Relaxed structures: ScAl2CNO

In ScAl2CNO, one O atom in 8 was replaced by Cl or As. All runs used one cell of 48 atoms, in which the atoms and the lattice relaxed.

ScAl2CNO (R-3m), relaxed in r2SCAN+D3(BJ)-ATM:
{"group": "R-3m", "cell": {"a": 3.22, "c": 44.285}, "sites": [["Al", "6c", 0, 0, 0.1172], ["Al", "6c", 0, 0, 0.2686], ["C", "6c", 0, 0, 0.1996], ["N", "6c", 0, 0, 0.0734], ["O", "6c", 0, 0, 0.3104], ["Sc", "3a", 0, 0, 0], ["Sc", "3b", 0, 0, 0.5]]}

ScAl2CNO (R-3m), relaxed in HISS:
{"group": "R-3m", "cell": {"a": 3.211, "c": 44.172}, "sites": [["Al", "6c", 0, 0, 0.1172], ["Al", "6c", 0, 0, 0.2685], ["C", "6c", 0, 0, 0.1996], ["N", "6c", 0, 0, 0.0734], ["O", "6c", 0, 0, 0.3104], ["Sc", "3a", 0, 0, 0], ["Sc", "3b", 0, 0, 0.5]]}

ScAl2CNO (R-3m), relaxed in HSE06:
{"group": "R-3m", "cell": {"a": 3.223, "c": 44.304}, "sites": [["Al", "6c", 0, 0, 0.1173], ["Al", "6c", 0, 0, 0.2686], ["C", "6c", 0, 0, 0.1995], ["N", "6c", 0, 0, 0.0734], ["O", "6c", 0, 0, 0.3105], ["Sc", "3a", 0, 0, 0], ["Sc", "3b", 0, 0, 0.5]]}

Cl substituting for O in ScAl2CNO (R-3m), 1 in 8, spin-polarized, relaxed in r2SCAN:
{"group": "R3m", "cell": {"a": 6.463, "c": 45.257}, "sites": [["Al", "3a", 0, 0, 0.1178], ["Al", "3a", 0, 0, 0.2522], ["Al", "3a", 0, 0, 0.7352], ["Al", "3a", 0, 0, 0.8823], ["Al", "9b", 0.0028, 0.5014, 0.1176], ["Al", "9b", 0.003, 0.5015, 0.7321], ["Al", "9b", 0.0042, 0.5021, 0.2694], ["Al", "9b", 0.176, 0.3521, 0.2145], ["C", "3a", 0, 0, 0.2043], ["C", "3a", 0, 0, 0.7997], ["C", "9b", 0.001, 0.5005, 0.8009], ["C", "9b", 0.1681, 0.3361, 0.5307], ["Cl", "3a", 0, 0, 0.3053], ["N", "3a", 0, 0, 0.0753], ["N", "3a", 0, 0, 0.9263], ["N", "9b", 0.0035, 0.5018, 0.0747], ["N", "9b", 0.1716, 0.3431, 0.257], ["O", "3a", 0, 0, 0.6946], ["O", "9b", 0.0086, 0.5043, 0.3109], ["O", "9b", 0.0109, 0.5055, 0.6912], ["Sc", "3a", 0, 0, 0.4986], ["Sc", "3a", 0, 0, 0.9984], ["Sc", "9b", 0.0028, 0.5014, 0.4997], ["Sc", "9b", 0.1743, 0.3486, 0.338]]}

Cl substituting for O in ScAl2CNO (R-3m), 1 in 8, spin-polarized, relaxed in PBEsol:
{"group": "R3m", "cell": {"a": 6.457, "c": 45.084}, "sites": [["Al", "3a", 0, 0, 0.2479], ["Al", "3a", 0, 0, 0.382], ["Al", "3a", 0, 0, 0.6178], ["Al", "3a", 0, 0, 0.7646], ["Al", "9b", 0.0191, 0.5095, 0.6191], ["Al", "9b", 0.168, 0.336, 0.7154], ["Al", "9b", 0.1681, 0.3362, 0.1011], ["Al", "9b", 0.1688, 0.3375, 0.5641], ["C", "3a", 0, 0, 0.2961], ["C", "3a", 0, 0, 0.6999], ["C", "9b", 0.0033, 0.5016, 0.303], ["C", "9b", 0.1672, 0.3345, 0.032], ["Cl", "3a", 0, 0, 0.1946], ["N", "3a", 0, 0, 0.4248], ["N", "3a", 0, 0, 0.5736], ["N", "9b", 0.0094, 0.5047, 0.5763], ["N", "9b", 0.1684, 0.3368, 0.7587], ["O", "3a", 0, 0, 0.8057], ["O", "9b", 0.1714, 0.3429, 0.5223], ["O", "9b", 0.1716, 0.3432, 0.1423], ["Sc", "3a", 0, 0, 0.0014], ["Sc", "3a", 0, 0, 0.5017], ["Sc", "9b", 0.0153, 0.5076, 0.4953], ["Sc", "9b", 0.1679, 0.3358, 0.3337]]}

Cl substituting for O in ScAl2CNO (R-3m), 1 in 8, spin-polarized, relaxed in r2SCAN+D3(BJ)-ATM:
{"group": "R3m", "cell": {"a": 6.448, "c": 45.14}, "sites": [["Al", "3a", 0, 0, 0.2477], ["Al", "3a", 0, 0, 0.3822], ["Al", "3a", 0, 0, 0.6176], ["Al", "3a", 0, 0, 0.7647], ["Al", "9b", 0.0187, 0.5094, 0.6188], ["Al", "9b", 0.1681, 0.3362, 0.7157], ["Al", "9b", 0.1682, 0.3364, 0.1013], ["Al", "9b", 0.1688, 0.3375, 0.564], ["C", "3a", 0, 0, 0.2958], ["C", "3a", 0, 0, 0.7003], ["C", "9b", 0.0028, 0.5014, 0.3026], ["C", "9b", 0.1672, 0.3344, 0.0324], ["Cl", "3a", 0, 0, 0.1947], ["N", "3a", 0, 0, 0.4247], ["N", "3a", 0, 0, 0.5737], ["N", "9b", 0.0097, 0.5049, 0.5763], ["N", "9b", 0.1685, 0.337, 0.7587], ["O", "3a", 0, 0, 0.8054], ["O", "9b", 0.1712, 0.3423, 0.5225], ["O", "9b", 0.1724, 0.3447, 0.1422], ["Sc", "3a", 0, 0, 0.0014], ["Sc", "3a", 0, 0, 0.5017], ["Sc", "9b", 0.0151, 0.5076, 0.4953], ["Sc", "9b", 0.168, 0.336, 0.3337]]}

As substituting for O in ScAl2CNO (R-3m), 1 in 8, relaxed in r2SCAN:
{"group": "R3m", "cell": {"a": 6.439, "c": 46.082}, "sites": [["Al", "3a", 0, 0, 0.2443], ["Al", "3a", 0, 0, 0.3824], ["Al", "3a", 0, 0, 0.617], ["Al", "3a", 0, 0, 0.7669], ["Al", "9b", 0.0168, 0.5084, 0.6187], ["Al", "9b", 0.167, 0.334, 0.7161], ["Al", "9b", 0.1687, 0.3374, 0.1016], ["Al", "9b", 0.1695, 0.339, 0.5631], ["As", "3a", 0, 0, 0.195], ["C", "3a", 0, 0, 0.2985], ["C", "3a", 0, 0, 0.6992], ["C", "9b", 0.0036, 0.5018, 0.3034], ["C", "9b", 0.1669, 0.3338, 0.032], ["N", "3a", 0, 0, 0.4236], ["N", "3a", 0, 0, 0.5741], ["N", "9b", 0.0166, 0.5083, 0.5781], ["N", "9b", 0.1677, 0.3353, 0.7578], ["O", "3a", 0, 0, 0.806], ["O", "9b", 0.1712, 0.3424, 0.5224], ["O", "9b", 0.1742, 0.3483, 0.1409], ["Sc", "3a", 0, 0, 0.0014], ["Sc", "3a", 0, 0, 0.5023], ["Sc", "9b", 0.0071, 0.5036, 0.4955], ["Sc", "9b", 0.1675, 0.3351, 0.3336]]}

As substituting for O in ScAl2CNO (R-3m), 1 in 8, relaxed in PBEsol:
{"group": "R3m", "cell": {"a": 6.428, "c": 45.957}, "sites": [["Al", "3a", 0, 0, 0.1178], ["Al", "3a", 0, 0, 0.255], ["Al", "3a", 0, 0, 0.7333], ["Al", "3a", 0, 0, 0.8828], ["Al", "9b", 0.0007, 0.5003, 0.1176], ["Al", "9b", 0.004, 0.502, 0.7319], ["Al", "9b", 0.0054, 0.5027, 0.2703], ["Al", "9b", 0.1757, 0.3513, 0.2144], ["As", "3a", 0, 0, 0.3046], ["C", "3a", 0, 0, 0.2014], ["C", "3a", 0, 0, 0.8012], ["C", "9b", 0.0006, 0.5003, 0.8018], ["C", "9b", 0.1687, 0.3374, 0.5295], ["N", "3a", 0, 0, 0.0764], ["N", "3a", 0, 0, 0.9259], ["N", "9b", 0.0022, 0.5011, 0.0756], ["N", "9b", 0.1751, 0.3502, 0.2552], ["O", "3a", 0, 0, 0.6939], ["O", "9b", 0.0092, 0.5046, 0.3112], ["O", "9b", 0.0149, 0.5074, 0.6922], ["Sc", "3a", 0, 0, 0.4986], ["Sc", "3a", 0, 0, 0.9977], ["Sc", "9b", 0.0015, 0.5007, 0.4998], ["Sc", "9b", 0.1701, 0.3402, 0.3379]]}

As substituting for O in ScAl2CNO (R-3m), 1 in 8, relaxed in r2SCAN+D3(BJ)-ATM:
{"group": "R3m", "cell": {"a": 6.424, "c": 45.977}, "sites": [["Al", "3a", 0, 0, 0.2444], ["Al", "3a", 0, 0, 0.3824], ["Al", "3a", 0, 0, 0.617], ["Al", "3a", 0, 0, 0.7668], ["Al", "9b", 0.0169, 0.5084, 0.6187], ["Al", "9b", 0.167, 0.334, 0.7161], ["Al", "9b", 0.1687, 0.3374, 0.1015], ["Al", "9b", 0.1695, 0.339, 0.5631], ["As", "3a", 0, 0, 0.1951], ["C", "3a", 0, 0, 0.2986], ["C", "3a", 0, 0, 0.6992], ["C", "9b", 0.0036, 0.5018, 0.3034], ["C", "9b", 0.1669, 0.3338, 0.032], ["N", "3a", 0, 0, 0.4236], ["N", "3a", 0, 0, 0.5741], ["N", "9b", 0.0167, 0.5083, 0.5781], ["N", "9b", 0.1677, 0.3354, 0.7578], ["O", "3a", 0, 0, 0.8059], ["O", "9b", 0.1714, 0.3428, 0.5224], ["O", "9b", 0.1743, 0.3486, 0.1409], ["Sc", "3a", 0, 0, 0.0014], ["Sc", "3a", 0, 0, 0.5023], ["Sc", "9b", 0.0071, 0.5036, 0.4955], ["Sc", "9b", 0.1675, 0.335, 0.3336]]}

As substituting for O in ScAl2CNO (R-3m), 1 in 8, relaxed in HSE06:
{"group": "R3m", "cell": {"a": 6.432, "c": 45.989}, "sites": [["Al", "3a", 0, 0, 0.2445], ["Al", "3a", 0, 0, 0.3824], ["Al", "3a", 0, 0, 0.617], ["Al", "3a", 0, 0, 0.7668], ["Al", "9b", 0.0173, 0.5086, 0.6187], ["Al", "9b", 0.167, 0.3339, 0.716], ["Al", "9b", 0.1686, 0.3373, 0.1015], ["Al", "9b", 0.1695, 0.339, 0.5631], ["As", "3a", 0, 0, 0.1952], ["C", "3a", 0, 0, 0.2987], ["C", "3a", 0, 0, 0.6991], ["C", "9b", 0.0036, 0.5018, 0.3036], ["C", "9b", 0.1669, 0.3339, 0.0319], ["N", "3a", 0, 0, 0.4236], ["N", "3a", 0, 0, 0.574], ["N", "9b", 0.0168, 0.5084, 0.5781], ["N", "9b", 0.1676, 0.3353, 0.7578], ["O", "3a", 0, 0, 0.806], ["O", "9b", 0.1712, 0.3423, 0.5222], ["O", "9b", 0.1738, 0.3476, 0.1409], ["Sc", "3a", 0, 0, 0.0014], ["Sc", "3a", 0, 0, 0.5022], ["Sc", "9b", 0.0072, 0.5036, 0.4956], ["Sc", "9b", 0.1675, 0.335, 0.3336]]}
